Relaxed structures from a DFT study of the aqueous cleavage of the Ga-O bond of Ga(OH)2(H2O)-OGa(OH)2(H2O) (a cluster model of Ga2O3) by H3PO4; 3 further explicit waters

They can include metastable forms and fragments. Learned potentials proposed many of the starting structures.

The reactants' complex (2 Ga, 17 H, 14 O and 1 P atoms, singlet), relaxed in B3LYP-D4 in a continuum of water:
34
pbc="F F F"
O 0.306 0.017 2.375
Ga 0.105 1.513 1.324
O -0.855 2.859 2.092
O 1.845 2.111 0.774
O -0.63 0.922 -0.313
Ga 0.274 -0.076 -1.641
O 0.792 1.142 -2.902
O 1.534 -1.207 -0.962
O -1.143 -1.235 -2.298
O -1.975 -4.191 1.353
P -1.259 -2.841 0.856
O -1.408 -1.89 2.114
O 0.182 -3.069 0.514
O -2.153 -2.355 -0.274
O 1.834 3.239 -1.563
O 3.358 0.049 0.481
O -3.119 0.171 -0.038
H 0.454 0.219 3.311
H -0.877 3.652 1.534
H 1.841 2.605 -0.116
H 2.51 1.34 0.674
H 1.407 0.772 -3.554
H 1.097 -1.904 -0.412
H -1.853 -0.784 -2.786
H -1.584 -1.751 -1.509
H -1.51 -4.639 2.08
H -0.72 -1.141 2.198
H -1.608 0.681 -0.218
H 1.447 2.517 -2.129
H 1.214 3.982 -1.631
H 4.14 0.197 -0.071
H 2.719 -0.479 -0.086
H -2.917 -0.797 -0.03
H -3.447 0.374 0.852

The products' complex (2 Ga, 17 H, 14 O and 1 P atoms, singlet), relaxed in B3LYP-D4 in a continuum of water:
34
pbc="F F F"
O 2.802 1.612 -0.837
Ga 1.233 2.544 -0.557
O 1.178 4.362 -0.491
O 0.684 1.953 1.17
O 0.004 1.912 -1.879
Ga -1.475 -0.868 0.669
O -1.539 0.811 1.485
O -1.908 -2.272 1.791
O -2.458 -0.773 -0.896
O 2.739 -0.921 -0.364
P 1.663 -1.252 0.732
O 0.275 -1.217 0.034
O 2.005 -2.737 1.09
O 1.737 -0.313 1.901
O 0.075 -3.981 2.221
O -2.538 1.836 -1.487
O 0.426 -0.537 -2.641
H 3.247 1.847 -1.666
H 1.293 4.76 -1.368
H -0.998 1.963 -1.686
H 1.214 1.158 1.508
H -0.287 1.588 1.26
H -2.366 -1.985 2.596
H -3.33 -1.185 -0.793
H -2.608 0.862 -1.268
H -0.707 -3.37 2.081
H -0.343 -0.873 -3.126
H -1.648 0.741 2.446
H -0.151 -4.804 1.76
H 1.245 -3.265 1.541
H -2.805 2.296 -0.676
H 0.181 0.971 -2.219
H 2.796 0.079 -0.587
H 0.363 -0.942 -1.746

An intermediate (2 Ga, 17 H, 14 O and 1 P atoms, singlet), relaxed in B3LYP-D4 in a continuum of water:
34
pbc="F F F"
O 2.713 2.215 0.414
Ga 1.099 2.649 -0.403
O 0.971 1.494 -1.876
O 0.978 4.448 -0.725
O -0.372 2.03 0.62
Ga -0.936 0.251 1.305
O -1.568 -1.62 2.018
O -1.726 1.065 2.754
O -1.962 -0.139 -0.291
O 1.31 -0.963 -1.137
P 1.822 -1.123 0.358
O 0.805 -0.444 1.293
O 2.061 -2.569 0.633
O 3.16 -0.304 0.485
O -0.362 -3.715 0.914
O -1.673 1.454 -2.341
O -1.154 -2.37 -1.395
H 3.02 0.718 0.485
H 1.587 1.721 -2.589
H -1.911 0.985 -3.155
H 0.125 4.684 -1.12
H -1.139 -2.436 1.626
H -2.108 0.416 3.362
H -1.88 0.516 -1.058
H -1.745 -1.046 -0.687
H 2.831 2.64 1.277
H -1.012 -3.012 -0.666
H -2.526 -1.763 1.962
H -0.385 -4.591 1.327
H 0.59 -3.437 0.862
H -0.681 1.489 -2.33
H -0.852 2.745 1.066
H 1.179 0 -1.457
H -0.261 -1.991 -1.533

An intermediate (2 Ga, 17 H, 14 O and 1 P atoms, singlet), relaxed in B3LYP-D4 in a continuum of water:
34
pbc="F F F"
O -0.261 2.099 -0.988
Ga 0.895 1.922 0.554
O 2.219 3.176 0.473
O -0.206 2.088 2.012
O 1.583 0.168 0.378
Ga 0.759 -1.461 0.941
O 0.809 -2.92 -0.211
O 0.089 -1.48 2.646
O 2.684 -2.007 1.664
O -0.397 -0.123 -2.259
P -1.4 -1.003 -1.532
O -1.058 -0.937 0.053
O -1.116 -2.524 -1.861
O -2.838 -0.652 -1.735
O -2.95 1.978 -0.806
O -2.335 0.608 1.502
O 2.287 -0.272 -2.117
H -1.235 2.243 -0.823
H 2.84 3.004 -0.251
H -1.572 1.169 1.825
H 0.262 1.974 2.852
H -0.304 -2.836 -1.324
H -0.852 -1.255 2.67
H 3.091 -1.339 2.242
H 2.705 -2.838 2.169
H -0.251 1.251 -1.564
H 1.99 0.023 -0.53
H 1.705 -3.184 -0.465
H -3.065 1.117 -1.277
H -3.578 2.6 -1.202
H -2.794 1.19 0.858
H -1.656 -0.279 0.665
H 2.634 -1.166 -2.254
H 1.316 -0.333 -2.304
